Relaxed crystal structures

PdSb4O6 (Fd-3m), relaxed in r2SCAN+rVV10:
{"group": "Fd-3m", "origin": 1, "cell": {"a": 11.118}, "sites": [["Pd", "8b", 0.5, 0.5, 0.5], ["Sb", "32e", 0.8847, 0.8847, 0.8847], ["O", "48f", 0.1857, 0, 0]]}

ScHfIrPtSb2 (R3m), relaxed in r2SCAN+rVV10:
{"group": "R3m", "cell": {"a": 4.454, "c": 21.869}, "sites": [["Hf", "3a", 0, 0, 0], ["Sc", "3a", 0, 0, 0.5022], ["Pt", "3a", 0, 0, 0.1249], ["Ir", "3a", 0, 0, 0.6274], ["Sb", "3a", 0, 0, 0.2512], ["Sb", "3a", 0, 0, 0.7507]]}

LuHfIrPtSb2 (R3m), relaxed in r2SCAN+rVV10:
{"group": "R3m", "cell": {"a": 4.494, "c": 22.157}, "sites": [["Hf", "3a", 0, 0, 0], ["Lu", "3a", 0, 0, 0.5018], ["Pt", "3a", 0, 0, 0.1227], ["Ir", "3a", 0, 0, 0.6288], ["Sb", "3a", 0, 0, 0.2523], ["Sb", "3a", 0, 0, 0.7495]]}

TaOsSb (F-43m), relaxed in optB86b-vdW:
{"group": "F-43m", "cell": {"a": 6.198}, "sites": [["Ta", "4a", 0, 0, 0], ["Sb", "4b", 0.5, 0.5, 0.5], ["Os", "4c", 0.25, 0.25, 0.25]]}

ScPdSb (F-43m), relaxed in optB86b-vdW:
{"group": "F-43m", "cell": {"a": 6.331}, "sites": [["Sc", "4a", 0, 0, 0], ["Sb", "4b", 0.5, 0.5, 0.5], ["Pd", "4c", 0.25, 0.25, 0.25]]}

HfRhSb (F-43m), relaxed in optB86b-vdW:
{"group": "F-43m", "cell": {"a": 6.259}, "sites": [["Hf", "4a", 0, 0, 0], ["Sb", "4b", 0.5, 0.5, 0.5], ["Rh", "4c", 0.25, 0.25, 0.25]]}

TiIrSb (F-43m), relaxed in optB86b-vdW:
{"group": "F-43m", "cell": {"a": 6.14}, "sites": [["Ti", "4a", 0, 0, 0], ["Sb", "4b", 0.5, 0.5, 0.5], ["Ir", "4c", 0.25, 0.25, 0.25]]}

ScHfIrPtSb2 (P3m1), relaxed in r2SCAN+rVV10:
{"group": "P3m1", "cell": {"a": 4.455, "c": 21.869}, "sites": [["Hf", "1a", 0, 0, 0], ["Hf", "1b", "1/3", "2/3", 0.1656], ["Hf", "1c", "2/3", "1/3", 0.3311], ["Sc", "1a", 0, 0, 0.4999], ["Sc", "1b", "1/3", "2/3", 0.6676], ["Sc", "1c", "2/3", "1/3", 0.8354], ["Ir", "1c", "2/3", "1/3", 0.9608], ["Ir", "1a", 0, 0, 0.1256], ["Ir", "1b", "1/3", "2/3", 0.291], ["Pt", "1c", "2/3", "1/3", 0.4557], ["Pt", "1a", 0, 0, 0.6243], ["Pt", "1b", "1/3", "2/3", 0.7922], ["Sb", "1c", "2/3", "1/3", 0.0833], ["Sb", "1a", 0, 0, 0.2487], ["Sb", "1b", "1/3", "2/3", 0.4149], ["Sb", "1c", "2/3", "1/3", 0.5827], ["Sb", "1a", 0, 0, 0.7506], ["Sb", "1b", "1/3", "2/3", 0.918]]}

HfCoSb (F-43m), relaxed in optB86b-vdW:
{"group": "F-43m", "cell": {"a": 6.026}, "sites": [["Hf", "4a", 0, 0, 0], ["Sb", "4b", 0.5, 0.5, 0.5], ["Co", "4c", 0.25, 0.25, 0.25]]}

ScHfIrPtSb2 (R3m), relaxed in r2SCAN+rVV10:
{"group": "R3m", "cell": {"a": 4.456, "c": 109.328}, "sites": [["Hf", "3a", 0, 0, 0], ["Hf", "3a", 0, 0, 0.0993], ["Hf", "3a", 0, 0, 0.3995], ["Hf", "3a", 0, 0, 0.6998], ["Hf", "3a", 0, 0, 0.7991], ["Sc", "3a", 0, 0, 0.1997], ["Sc", "3a", 0, 0, 0.3004], ["Sc", "3a", 0, 0, 0.4995], ["Sc", "3a", 0, 0, 0.6002], ["Sc", "3a", 0, 0, 0.8999], ["Ir", "3a", 0, 0, 0.0251], ["Ir", "3a", 0, 0, 0.1244], ["Ir", "3a", 0, 0, 0.3255], ["Ir", "3a", 0, 0, 0.4247], ["Ir", "3a", 0, 0, 0.7249], ["Pt", "3a", 0, 0, 0.2246], ["Pt", "3a", 0, 0, 0.5244], ["Pt", "3a", 0, 0, 0.6251], ["Pt", "3a", 0, 0, 0.824], ["Pt", "3a", 0, 0, 0.9248], ["Sb", "3a", 0, 0, 0.0497], ["Sb", "3a", 0, 0, 0.1492], ["Sb", "3a", 0, 0, 0.2499], ["Sb", "3a", 0, 0, 0.35], ["Sb", "3a", 0, 0, 0.4493], ["Sb", "3a", 0, 0, 0.5497], ["Sb", "3a", 0, 0, 0.6503], ["Sb", "3a", 0, 0, 0.7495], ["Sb", "3a", 0, 0, 0.8494], ["Sb", "3a", 0, 0, 0.9501]]}

ScHfIrPtSb2 (Pmm2), relaxed in r2SCAN+rVV10:
{"group": "Pmm2", "cell": {"a": 4.456, "b": 31.224, "c": 6.303}, "sites": [["Hf", "1a", 0, 0, 0], ["Hf", "2h", 0.5, 0.0709, 0.4998], ["Hf", "2g", 0, 0.1419, -0.0005], ["Hf", "2h", 0.5, 0.2124, 0.501], ["Sc", "2g", 0, 0.2839, 0.0012], ["Sc", "2h", 0.5, 0.3563, 0.503], ["Sc", "2g", 0, 0.4281, 0.0028], ["Sc", "1d", 0.5, 0.5, 0.5026], ["Ir", "1c", 0.5, 0, 0.2495], ["Ir", "2g", 0, 0.0709, 0.7494], ["Ir", "2h", 0.5, 0.1419, 0.2498], ["Ir", "2g", 0, 0.2118, 0.7467], ["Pt", "2h", 0.5, 0.2836, 0.2549], ["Pt", "2g", 0, 0.3563, 0.753], ["Pt", "2h", 0.5, 0.4281, 0.2533], ["Pt", "1b", 0, 0.5, 0.7533], ["Sb", "1a", 0, 0, 0.4988], ["Sb", "2h", 0.5, 0.0709, -0.0012], ["Sb", "2g", 0, 0.1415, 0.498], ["Sb", "2h", 0.5, 0.2128, -0.0032], ["Sb", "2g", 0, 0.2842, 0.5063], ["Sb", "2h", 0.5, 0.356, 0.0047], ["Sb", "2g", 0, 0.4281, 0.5041], ["Sb", "1d", 0.5, 0.5, 0.0041]]}
